Relaxed structures: P42/mnm NiF2(101) on Pbcn AlTaO4(001)

2 cells of NiF2(101) on 1 of AlTaO4(001), with [010] along [100]; the film is strained by +1.6% and −3.4% in the plane and +0.9% along its normal. The learned potential PET-MAD placed the film on the substrate, for up to three pairs of terminations. DFT then relaxed up to 6 Å on each side of the interface, with the rest of the substrate held and the rest of the film rigid, and the same atoms of each slab alone.

The interface (16 Al, 64 F, 32 Ni, 64 O and 16 Ta atoms), relaxed in r2SCAN+rVV10:
192
Lattice="4.4625 0 0 0 11.259 0 0 0 51.84" pbc="T T F"
O 1.744 3.396 6.504
O 0.492 9.025 6.504
O 1.119 0.545 6.642
O 1.109 6.174 6.643
Ta 2.061 1.855 7.52
Al 2.145 4.87 7.453
Ta 0.169 7.485 7.521
Al 0.086 10.501 7.452
O 3.493 0.641 8.13
O 3.2 6.27 8.13
O 3.365 3.549 8.295
O 3.328 9.179 8.292
O 1.209 4.95 9.037
O 1.023 10.581 9.035
O 1.022 2.076 9.066
O 1.209 7.707 9.066
Al 4.437 0.712 9.817
Al 2.254 6.342 9.818
Ta 4.416 3.757 9.867
Ta 2.278 9.386 9.865
O 3.459 2.095 10.625
O 3.236 7.724 10.624
O 3.277 5.021 10.676
O 3.417 10.649 10.675
O 1.04 0.651 11.393
O 1.25 3.51 11.426
O 1.191 6.28 11.395
O 0.983 9.14 11.427
Ta 2.231 1.894 12.227
Al 2.231 4.899 12.227
Ta 0 7.524 12.227
Al 0 10.529 12.227
O 3.242 3.522 13.027
O 3.452 9.151 13.027
O 3.424 0.643 13.051
O 3.27 6.272 13.051
O 1.01 2.108 13.801
O 1.193 4.987 13.777
O 1.221 7.738 13.801
O 1.039 10.616 13.777
Al 0 0.73 14.601
Ta 0 3.735 14.601
Al 2.231 6.36 14.601
Ta 2.231 9.365 14.601
O 3.452 2.108 15.401
O 3.27 4.987 15.425
O 3.242 7.738 15.401
O 3.424 10.616 15.425
O 1.039 0.643 16.151
O 1.221 3.522 16.175
O 1.193 6.272 16.151
O 1.01 9.151 16.175
Ta 2.231 1.894 16.975
Al 2.231 4.899 16.975
Ta 0 7.524 16.975
Al 0 10.529 16.975
O 3.424 0.643 17.8
O 3.242 3.522 17.775
O 3.27 6.272 17.8
O 3.452 9.151 17.775
O 1.01 2.108 18.55
O 1.193 4.987 18.526
O 1.221 7.738 18.55
O 1.039 10.616 18.526
Al 0 0.73 19.35
Ta 0 3.735 19.35
Al 2.231 6.36 19.35
Ta 2.231 9.365 19.35
O 3.463 2.113 20.154
O 3.268 4.989 20.178
O 3.24 7.737 20.151
O 3.429 10.612 20.176
O 1.05 0.623 20.894
O 1.219 3.522 20.932
O 1.188 6.26 20.896
O 1.021 9.146 20.938
Ta 2.211 1.863 21.738
Al 2.204 4.907 21.736
Ta 0.014 7.495 21.715
Al 0.028 10.549 21.737
O 3.254 3.549 22.485
O 3.444 9.177 22.462
O 3.44 0.66 22.565
O 3.256 6.29 22.551
O 1.089 2.111 23.305
O 1.219 4.988 23.331
O 1.155 7.732 23.317
O 0.987 10.598 23.337
Ta 4.345 3.74 24.024
Ta 2.344 9.323 23.998
Al 2.234 6.369 24.15
Al 0.005 0.691 24.179
O 3.658 2.17 24.927
O 3.286 5.014 24.933
O 3.152 7.802 24.887
O 3.296 10.655 24.935
F 1.066 0.726 25.741
F 1.183 6.364 25.691
F 1.096 9.267 25.747
F 1.069 3.64 25.816
Ni 4.37 7.787 26.472
Ni 0.004 2.164 26.713
Ni 2.303 4.961 26.653
Ni 2.283 10.664 26.655
F 3.271 3.482 27.54
F 3.476 6.305 27.462
F 3.269 9.129 27.462
F 3.438 0.699 27.553
F 0.978 7.706 28.256
F 1 2.059 28.426
F 1.287 4.886 28.376
F 1.267 10.523 28.371
Ni 0.008 0.523 29.243
Ni 2.256 3.361 29.244
Ni 0.028 6.193 29.179
Ni 2.232 8.959 29.171
F 3.537 4.637 30.029
F 3.188 7.426 30.011
F 3.506 10.229 30.034
F 3.217 1.811 30.059
F 1.298 8.875 30.948
F 0.954 0.435 30.985
F 1.312 3.261 30.989
F 0.95 6.079 30.959
Ni 2.245 1.688 31.79
Ni 0.014 4.505 31.788
Ni 2.245 7.318 31.79
Ni 0.014 10.134 31.788
F 3.148 0.083 32.58
F 3.574 2.898 32.579
F 3.148 5.713 32.58
F 3.574 8.527 32.579
F 1.343 1.579 33.573
F 0.916 4.393 33.57
F 1.343 7.208 33.573
F 0.916 10.023 33.57
Ni 0.014 2.789 34.361
Ni 2.245 5.602 34.362
Ni 0.014 8.418 34.361
Ni 2.245 11.232 34.362
F 3.574 1.182 35.151
F 3.148 3.997 35.152
F 3.574 6.812 35.151
F 3.148 9.626 35.152
F 0.916 2.678 36.143
F 1.343 5.493 36.145
F 0.916 8.307 36.143
F 1.343 11.122 36.145
Ni 0.014 1.073 36.933
Ni 2.245 3.887 36.935
Ni 0.014 6.703 36.933
Ni 2.245 9.516 36.935
F 3.148 2.281 37.725
F 3.574 5.096 37.724
F 3.148 7.911 37.725
F 3.574 10.725 37.724
F 0.916 0.962 38.715
F 1.343 3.777 38.718
F 0.916 6.592 38.715
F 1.343 9.406 38.718
Ni 2.245 2.171 39.507
Ni 0.014 4.987 39.506
Ni 2.245 7.801 39.507
Ni 0.014 10.617 39.506
F 3.148 0.566 40.297
F 3.574 3.38 40.296
F 3.148 6.195 40.297
F 3.574 9.01 40.296
F 1.335 2.087 41.272
F 0.922 4.901 41.272
F 1.335 7.716 41.272
F 0.922 10.53 41.272
Ni 2.221 0.498 42.062
Ni 0.038 3.313 42.061
Ni 2.221 6.128 42.062
Ni 0.038 8.943 42.061
F 3.561 1.724 42.794
F 3.161 4.539 42.792
F 3.561 7.354 42.794
F 3.161 10.169 42.792
F 1.338 0.411 43.882
F 0.92 3.222 43.883
F 1.338 6.04 43.882
F 0.92 8.851 43.883
Ni 4.339 1.593 44.58
Ni 2.382 4.409 44.576
Ni 4.339 7.222 44.58
Ni 2.382 10.038 44.576
F 3.558 0.057 45.382
F 3.161 2.873 45.384
F 3.558 5.687 45.382
F 3.161 8.503 45.384

The strained slab of P42/mnm NiF2(101) alone (64 F and 32 Ni atoms), relaxed in r2SCAN+rVV10:
96
Lattice="4.4625 0 0 0 11.259 0 0 0 33.6" pbc="T T F"
F 1.345 0.984 7.047
F 0.918 3.802 7.04
F 1.345 6.616 7.039
F 0.919 9.428 7.043
Ni 0.123 2.248 7.829
Ni 2.14 5.062 7.83
Ni 0.121 7.874 7.827
Ni 2.142 10.688 7.831
F 3.568 0.639 8.552
F 3.161 3.455 8.553
F 3.567 6.268 8.554
F 3.16 9.08 8.554
F 0.932 2.127 9.618
F 1.333 4.945 9.62
F 0.93 7.758 9.616
F 1.333 10.573 9.622
Ni 4.459 0.539 10.363
Ni 2.268 3.356 10.364
Ni 4.46 6.17 10.363
Ni 2.268 8.982 10.364
F 3.162 1.769 11.162
F 3.565 4.589 11.166
F 3.17 7.402 11.167
F 3.567 10.215 11.163
F 0.924 0.462 12.138
F 1.347 3.281 12.145
F 0.921 6.092 12.141
F 1.34 8.906 12.141
Ni 2.25 1.686 12.937
Ni 0.018 4.502 12.936
Ni 2.25 7.316 12.937
Ni 0.018 10.132 12.936
F 3.152 0.081 13.727
F 3.579 2.895 13.726
F 3.152 5.71 13.727
F 3.579 8.525 13.726
F 1.347 1.576 14.72
F 0.921 4.391 14.718
F 1.347 7.206 14.72
F 0.921 10.021 14.718
Ni 0.018 2.787 15.508
Ni 2.25 5.6 15.51
Ni 0.018 8.416 15.508
Ni 2.25 11.229 15.51
F 3.579 1.18 16.299
F 3.152 3.995 16.3
F 3.579 6.809 16.299
F 3.152 9.624 16.3
F 0.921 2.675 17.29
F 1.347 5.49 17.293
F 0.921 8.305 17.29
F 1.347 11.12 17.293
Ni 0.018 1.071 18.081
Ni 2.25 3.884 18.082
Ni 0.018 6.7 18.081
Ni 2.25 9.514 18.082
F 3.152 2.279 18.872
F 3.579 5.094 18.871
F 3.152 7.908 18.872
F 3.579 10.723 18.871
F 0.921 0.96 19.863
F 1.347 3.775 19.865
F 0.921 6.589 19.863
F 1.347 9.404 19.865
Ni 2.25 2.169 20.655
Ni 0.018 4.985 20.653
Ni 2.25 7.798 20.655
Ni 0.018 10.614 20.653
F 3.152 0.563 21.445
F 3.579 3.378 21.444
F 3.152 6.193 21.445
F 3.579 9.007 21.444
F 1.339 2.084 22.419
F 0.927 4.898 22.419
F 1.339 7.714 22.419
F 0.927 10.528 22.419
Ni 2.225 0.496 23.209
Ni 0.042 3.311 23.209
Ni 2.225 6.126 23.209
Ni 0.042 8.94 23.209
F 3.566 1.722 23.941
F 3.166 4.537 23.939
F 3.566 7.351 23.941
F 3.166 10.167 23.939
F 1.343 0.408 25.029
F 0.924 3.22 25.03
F 1.343 6.038 25.029
F 0.924 8.849 25.03
Ni 4.343 1.59 25.727
Ni 2.386 4.406 25.723
Ni 4.343 7.22 25.727
Ni 2.386 10.036 25.723
F 3.562 0.055 26.529
F 3.166 2.871 26.532
F 3.562 5.684 26.529
F 3.166 8.501 26.532
